Relaxed point defects in SnO2 (P42/mnm)

Each is one defect in a periodic cell, named by the atoms that it adds and removes. Nearby atoms may have rearranged, and its site needn't be the most stable one. Unless it was free, the lattice is the bulk crystal's, which may come from another functional.

O in place of one Sn atom (O49Sn23, charge -3, atomic moments summing to 0.9 μB), loosely relaxed in r2SCAN+rVV10:
72
Lattice="9.4894 0 0 0 9.4894 0 0 0 9.5955" pbc="T T T"
O 6.102 1.485 -0.001
O 3.353 7.959 0.012
Sn 4.725 9.47 0.017
O 1.656 0.868 0.429
O 3.861 0.932 1.645
Sn 7.127 2.325 1.597
O 0.899 3.753 1.584
O 5.623 3.769 1.598
O 3.776 5.605 1.602
O 8.582 5.634 1.601
Sn 2.336 7.103 1.596
Sn 7.17 7.154 1.556
O 5.657 8.564 1.614
O 8.524 0.985 1.712
Sn 2.384 2.359 1.678
O 0.916 8.427 1.743
Sn 9.463 9.484 3.124
O 1.461 1.448 3.242
O 6.12 1.484 3.238
O 3.303 3.305 3.233
O 7.963 3.359 3.22
Sn 9.477 4.715 3.189
Sn 4.77 4.751 3.197
O 1.5 6.079 3.22
O 6.201 6.197 3.166
O 3.357 7.969 3.207
O 8.005 8.021 3.22
Sn 4.757 9.458 3.217
O 3.781 0.877 4.8
O 8.564 0.906 4.805
Sn 7.125 2.342 4.806
Sn 2.36 2.359 4.797
O 0.881 3.784 4.793
O 5.677 3.839 4.803
O 3.836 5.672 4.789
O 8.568 5.674 4.777
Sn 2.343 7.124 4.786
Sn 7.105 7.103 4.796
O 0.91 8.566 4.787
O 5.679 8.57 4.816
O 1.444 1.465 6.351
O 6.076 1.503 6.372
O 3.309 3.299 6.36
O 7.975 3.352 6.386
Sn 4.752 4.769 6.396
Sn 9.46 4.755 6.376
O 1.481 6.123 6.354
O 6.195 6.203 6.425
O 3.364 7.958 6.372
O 8.026 7.999 6.372
Sn 4.716 9.476 6.403
Sn 9.485 9.462 6.469
O 8.421 0.908 7.849
Sn 2.359 2.383 7.916
O 0.936 3.864 7.949
O 0.993 8.529 7.88
O 3.752 0.895 8.008
Sn 7.104 2.335 7.996
O 5.609 3.777 7.99
O 3.767 5.62 7.994
O 8.561 5.653 7.978
Sn 2.326 7.126 7.996
Sn 7.155 7.17 8.035
O 5.637 8.584 7.991
O 0.865 1.658 9.163
O 3.218 3.214 9.594
O 7.962 3.35 9.581
Sn 4.714 4.713 9.594
Sn 9.471 4.724 9.576
O 1.483 6.104 9.593
O 6.146 6.148 9.594
O 8.011 8.005 9.594

O in place of one Sn atom (O49Sn23, charge +1, atomic moments summing to 0.8 μB), loosely relaxed in r2SCAN+rVV10:
72
Lattice="9.4894 0 0 0 9.4894 0 0 0 9.5955" pbc="T T T"
O 6.146 1.503 0.015
O 3.305 3.307 0.002
O 8.077 3.263 0.005
Sn 0.015 4.769 0.001
Sn 4.708 4.806 0.005
O 1.34 1.518 0.066
O 3.817 0.92 1.598
Sn 2.385 2.394 1.613
Sn 7.067 2.461 1.603
O 0.916 3.847 1.604
O 5.667 3.902 1.585
O 3.817 5.701 1.613
O 8.559 5.718 1.57
Sn 7.105 7.146 1.631
Sn 2.363 7.174 1.594
O 0.951 8.609 1.574
O 5.703 8.602 1.596
O 8.281 0.799 1.752
Sn 4.739 0.014 3.202
O 1.431 1.49 3.2
O 6.2 1.472 3.196
O 3.309 3.295 3.21
O 8.041 3.321 3.2
Sn 4.74 4.755 3.212
Sn 9.488 4.777 3.199
O 1.444 6.217 3.191
O 6.184 6.207 3.198
O 3.341 8.022 3.215
O 8.085 8.017 3.189
Sn 0.08 9.455 3.156
O 3.817 0.942 4.804
O 8.582 0.878 4.785
Sn 2.355 2.386 4.811
Sn 7.16 2.361 4.808
O 0.926 3.844 4.796
O 5.686 3.804 4.806
O 3.805 5.633 4.805
O 8.546 5.644 4.812
Sn 2.392 7.101 4.796
Sn 7.122 7.123 4.774
O 0.965 8.557 4.777
O 5.698 8.604 4.794
O 6.159 6.184 6.337
Sn 4.741 0.013 6.391
O 1.383 1.489 6.41
O 6.222 1.454 6.426
O 3.286 3.269 6.427
Sn 0.016 4.742 6.405
Sn 4.722 4.718 6.391
O 1.457 6.193 6.404
O 3.307 8.04 6.386
O 8.064 8.003 6.368
Sn 0.041 9.434 6.359
O 8.106 3.21 6.455
Sn 7.063 7.082 7.902
O 1.071 8.669 7.911
O 3.813 0.919 8
Sn 2.35 2.336 8.026
Sn 7.058 2.415 8.035
O 0.932 3.825 8.018
O 5.689 3.901 8.019
O 3.843 5.695 7.982
O 8.552 5.676 7.997
Sn 2.387 7.125 8.003
O 5.667 8.573 7.977
O 8.384 0.63 8.07
O 8.854 9.36 9.188
O 8.012 8.235 9.425
Sn 4.745 0.001 9.591
O 1.458 6.212 9.589
O 6.244 6.275 9.592
O 3.356 8.007 9.593

Sn in place of one O atom (O47Sn25, charge +2), loosely relaxed in r2SCAN+rVV10:
72
Lattice="9.4894 0 0 0 9.4894 0 0 0 9.5955" pbc="T T T"
Sn 4.722 0.034 0.001
O 6.166 1.511 0
Sn 0.232 1.584 0.008
O 8.199 3.165 0.004
Sn 9.446 4.876 0.003
O 1.289 6.475 0
O 3.26 8.045 0
O 7.913 7.974 0
O 3.758 0.933 1.588
O 0.933 3.929 1.562
O 5.694 3.863 1.608
O 3.828 5.594 1.578
O 8.52 5.714 1.604
Sn 7.021 7.133 1.631
O 5.62 8.61 1.597
O 8.583 1.072 1.684
Sn 7.04 2.38 1.657
Sn 2.458 2.508 1.653
Sn 2.518 7.075 1.693
O 1.017 8.394 1.907
Sn 4.722 0.033 3.22
Sn 9.486 0.041 3.223
O 1.443 1.513 3.165
O 6.144 1.489 3.232
O 3.333 3.334 3.244
O 8.001 3.37 3.194
Sn 4.776 4.775 3.233
Sn 9.468 4.787 3.211
O 1.536 6.098 3.219
O 6.182 6.233 3.232
O 8.001 8.113 3.164
O 3.398 7.989 3.258
O 3.757 0.928 4.8
O 8.576 0.979 4.799
Sn 2.334 2.395 4.794
Sn 7.134 2.417 4.798
O 0.862 3.805 4.797
O 5.695 3.846 4.796
O 3.836 5.681 4.796
O 8.596 5.763 4.8
Sn 2.348 7.109 4.8
Sn 7.139 7.201 4.798
O 0.928 8.595 4.8
O 5.703 8.645 4.797
O 3.338 3.338 6.34
O 3.401 7.988 6.339
Sn 4.726 0.031 6.376
Sn 9.487 0.045 6.375
O 1.445 1.52 6.436
O 6.147 1.488 6.365
O 7.999 3.371 6.401
Sn 4.78 4.778 6.358
Sn 9.47 4.781 6.386
O 1.543 6.086 6.382
O 6.184 6.234 6.365
O 7.998 8.118 6.432
O 1.012 8.384 7.682
O 8.59 1.08 7.914
Sn 7.043 2.382 7.94
Sn 2.474 2.512 7.932
Sn 2.52 7.075 7.905
O 3.756 0.93 8.009
O 0.927 3.901 8.042
O 5.694 3.862 7.984
O 3.829 5.592 8.014
O 8.527 5.711 7.992
Sn 7.024 7.133 7.965
O 5.619 8.609 8.001
O 3.357 3.298 9.591
Sn 4.801 4.733 9.594
O 6.143 6.214 9.594
Sn 0.331 8.464 9.592

Sn in place of one O atom (O47Sn25, charge +4), loosely relaxed in r2SCAN+rVV10:
72
Lattice="9.4894 0 0 0 9.4894 0 0 0 9.5955" pbc="T T T"
Sn 0.29 2.126 -0.001
O 8.678 0.939 1.426
O 0.891 3.779 1.445
O 3.827 0.897 1.589
Sn 7.016 2.321 1.638
O 5.651 3.8 1.613
O 3.817 5.585 1.587
Sn 2.489 7.091 1.641
Sn 7.012 7.082 1.649
O 5.648 8.565 1.604
Sn 2.605 2.471 1.709
O 8.521 5.685 1.655
O 1.076 8.612 1.675
O 1.456 1.52 3.131
O 8.079 3.227 3.143
O 8.062 8.093 3.137
Sn 0.032 0.036 3.204
O 6.213 1.392 3.224
Sn 9.477 4.72 3.207
Sn 4.793 4.776 3.237
O 1.459 6.141 3.157
O 3.323 8.002 3.234
Sn 4.743 9.453 3.228
O 3.342 3.349 3.293
O 6.209 6.209 3.255
O 3.798 0.91 4.797
O 8.626 0.961 4.795
Sn 2.348 2.348 4.795
Sn 7.147 2.369 4.795
O 0.902 3.792 4.795
O 5.735 3.825 4.796
O 3.83 5.674 4.795
O 8.581 5.669 4.796
Sn 2.338 7.07 4.796
Sn 7.203 7.181 4.796
O 0.947 8.586 4.797
O 5.708 8.567 4.795
O 3.342 3.35 6.297
O 6.209 6.21 6.337
Sn 0.031 0.037 6.388
O 6.217 1.389 6.368
O 8.079 3.227 6.447
Sn 9.478 4.718 6.385
Sn 4.792 4.777 6.354
O 1.461 6.138 6.436
O 3.323 8.002 6.357
Sn 4.745 9.452 6.365
O 1.45 1.527 6.461
O 8.063 8.093 6.455
Sn 2.607 2.471 7.881
O 8.523 5.684 7.937
Sn 7.013 7.082 7.942
O 1.075 8.612 7.916
O 3.829 0.897 8.003
Sn 7.017 2.321 7.953
O 5.652 3.8 7.977
O 3.818 5.586 8.005
Sn 2.489 7.092 7.951
O 5.649 8.564 7.989
O 0.89 3.773 8.149
O 8.68 0.942 8.165
O 6.185 1.449 9.593
O 3.333 3.253 9.593
O 8.099 3.278 9.594
Sn 4.789 4.728 9.593
Sn 9.414 5.049 9.594
O 6.196 6.15 9.594
O 1.308 6.49 9.593
O 7.918 7.894 9.593
O 3.33 8.003 9.594
Sn 0.085 8.835 9.594
Sn 4.76 9.453 9.594

Sn in place of one O atom (O47Sn25, charge +6), loosely relaxed in r2SCAN+rVV10:
72
Lattice="9.4894 0 0 0 9.4894 0 0 0 9.5955" pbc="T T T"
Sn 9.401 5.101 -0.001
O 8.793 0.963 1.35
O 0.874 3.623 1.352
O 3.845 0.899 1.585
O 5.516 3.737 1.618
O 3.792 5.566 1.587
Sn 2.506 7.102 1.65
O 5.632 8.544 1.61
Sn 6.933 2.334 1.654
O 8.548 5.685 1.671
Sn 7.009 7.086 1.655
O 1.14 8.662 1.661
Sn 2.703 2.508 1.77
O 1.486 1.538 3.105
O 8.058 3.225 3.112
O 1.463 6.102 3.138
O 8.087 8.125 3.11
Sn 0.08 0.042 3.205
O 6.244 1.343 3.231
Sn 9.448 4.72 3.228
O 3.312 7.999 3.248
Sn 4.739 9.433 3.237
Sn 4.807 4.807 3.256
O 6.255 6.197 3.259
O 3.306 3.431 3.36
O 3.811 0.929 4.795
O 8.685 0.988 4.797
Sn 2.324 2.339 4.796
Sn 7.161 2.352 4.796
O 0.841 3.754 4.796
O 5.747 3.813 4.795
O 3.872 5.728 4.796
O 8.587 5.697 4.797
Sn 2.329 7.044 4.796
Sn 7.236 7.223 4.795
O 0.962 8.575 4.796
O 5.711 8.552 4.795
O 3.306 3.432 6.231
Sn 4.807 4.807 6.335
O 6.257 6.196 6.332
O 3.313 7.999 6.343
Sn 0.08 0.042 6.388
O 6.244 1.343 6.359
Sn 9.448 4.721 6.365
Sn 4.739 9.433 6.354
O 1.489 1.534 6.487
O 8.059 3.223 6.48
O 1.461 6.104 6.454
O 8.088 8.125 6.482
Sn 2.704 2.508 7.82
Sn 6.933 2.333 7.938
O 8.547 5.682 7.924
Sn 2.507 7.102 7.941
Sn 7.01 7.087 7.938
O 1.143 8.665 7.932
O 3.847 0.9 8.007
O 5.514 3.735 7.973
O 3.795 5.569 8.003
O 5.633 8.545 7.982
O 8.788 0.962 8.239
O 0.875 3.62 8.24
O 6.231 1.394 9.594
Sn 0.064 2.261 9.591
O 3.262 3.214 9.593
O 7.928 3.388 9.594
Sn 4.764 4.751 9.593
O 6.23 6.11 9.594
O 1.28 6.537 9.593
O 7.909 7.894 9.594
O 3.348 7.981 9.594
Sn 0.118 8.76 9.593
Sn 4.765 9.43 9.594

Sn in place of one O atom (O47Sn25, charge +3, atomic moments summing to 0.8 μB), loosely relaxed in r2SCAN+rVV10:
72
Lattice="9.4894 0 0 0 9.4894 0 0 0 9.5955" pbc="T T T"
Sn 4.727 0.027 0
O 6.156 1.505 0
Sn 0.205 1.704 0.006
O 8.172 3.182 0.002
Sn 4.796 4.72 -0.001
Sn 9.439 4.892 0.002
O 6.155 6.197 -0.001
O 1.275 6.498 0
O 3.276 8.038 0
O 7.882 8.008 0
O 0.913 3.862 1.53
O 3.767 0.927 1.59
O 8.582 1.016 1.612
O 5.68 3.847 1.611
O 3.816 5.582 1.577
O 8.535 5.726 1.603
Sn 7.005 7.122 1.635
O 5.614 8.601 1.601
Sn 7.023 2.356 1.658
Sn 2.502 2.506 1.686
Sn 2.533 7.091 1.686
O 1.077 8.521 1.821
O 8.029 8.101 3.149
Sn 4.726 0.023 3.227
Sn 9.487 0.049 3.219
O 1.433 1.529 3.157
O 6.157 1.469 3.238
O 8.022 3.333 3.175
Sn 4.781 4.78 3.237
Sn 9.466 4.775 3.206
O 1.494 6.142 3.185
O 6.188 6.232 3.238
O 3.34 3.344 3.266
O 3.382 7.995 3.262
O 3.759 0.928 4.799
O 8.582 0.98 4.798
Sn 2.333 2.392 4.796
Sn 7.138 2.417 4.798
O 0.882 3.827 4.797
O 5.711 3.854 4.797
O 3.821 5.677 4.797
O 8.587 5.74 4.799
Sn 2.339 7.1 4.799
Sn 7.157 7.203 4.798
O 0.93 8.601 4.799
O 5.71 8.632 4.797
O 3.342 3.345 6.325
O 3.384 7.993 6.334
Sn 4.728 0.022 6.369
Sn 9.487 0.052 6.377
O 1.43 1.537 6.44
O 6.162 1.466 6.359
O 8.023 3.332 6.421
Sn 4.783 4.781 6.357
Sn 9.467 4.772 6.39
O 1.498 6.135 6.413
O 6.188 6.233 6.358
O 8.027 8.103 6.446
O 1.075 8.515 7.77
Sn 7.026 2.356 7.939
Sn 2.507 2.507 7.905
Sn 2.534 7.09 7.91
O 3.765 0.926 8.006
O 8.587 1.019 7.988
O 5.681 3.846 7.983
O 3.817 5.581 8.017
O 8.538 5.723 7.993
Sn 7.007 7.122 7.96
O 5.613 8.6 7.996
O 0.91 3.849 8.072
O 3.327 3.274 9.593
Sn 0.286 8.434 9.593

Sn in place of one O atom (O47Sn25, charge +5, atomic moments summing to 0.8 μB), loosely relaxed in r2SCAN+rVV10:
72
Lattice="9.4894 0 0 0 9.4894 0 0 0 9.5955" pbc="T T T"
Sn 0.2 2.187 0
O 8.724 0.952 1.39
O 0.88 3.711 1.398
O 3.835 0.9 1.588
Sn 6.983 2.324 1.642
O 5.586 3.764 1.616
O 3.806 5.576 1.584
Sn 2.497 7.098 1.645
O 5.636 8.551 1.605
Sn 2.652 2.49 1.739
O 8.532 5.687 1.665
Sn 7.008 7.084 1.654
O 1.11 8.645 1.667
O 1.467 1.535 3.116
O 8.068 3.227 3.129
O 1.46 6.123 3.146
O 8.073 8.11 3.124
Sn 0.054 0.042 3.202
O 6.232 1.365 3.226
Sn 9.465 4.716 3.212
Sn 4.799 4.792 3.246
O 3.317 8.002 3.241
Sn 4.744 9.442 3.232
O 3.324 3.39 3.326
O 6.232 6.202 3.258
O 3.807 0.921 4.796
O 8.659 0.976 4.796
Sn 2.335 2.343 4.796
Sn 7.154 2.359 4.796
O 0.874 3.776 4.795
O 5.738 3.816 4.796
O 3.85 5.7 4.796
O 8.589 5.68 4.796
Sn 2.334 7.059 4.796
Sn 7.221 7.198 4.796
O 0.951 8.583 4.796
O 5.711 8.557 4.796
O 3.324 3.391 6.265
Sn 4.8 4.793 6.345
O 6.234 6.201 6.334
Sn 0.054 0.042 6.39
O 6.236 1.363 6.366
Sn 9.465 4.716 6.379
O 1.461 6.121 6.446
O 3.317 8.003 6.351
Sn 4.745 9.442 6.36
O 1.467 1.535 6.476
O 8.068 3.226 6.462
O 8.074 8.11 6.468
Sn 2.654 2.49 7.851
O 8.532 5.685 7.928
Sn 2.498 7.097 7.946
Sn 7.008 7.083 7.938
O 1.11 8.644 7.923
O 3.838 0.901 8.003
Sn 6.984 2.323 7.95
O 5.586 3.763 7.975
O 3.808 5.577 8.006
O 5.636 8.55 7.988
O 8.724 0.953 8.203
O 0.879 3.705 8.195
O 6.205 1.419 9.594
O 3.292 3.237 9.593
O 8.027 3.323 9.594
Sn 4.778 4.734 9.593
Sn 9.398 5.076 9.594
O 6.219 6.123 9.594
O 1.284 6.521 9.593
O 7.911 7.892 9.594
O 3.338 7.992 9.593
Sn 0.101 8.795 9.593
Sn 4.759 9.444 9.594
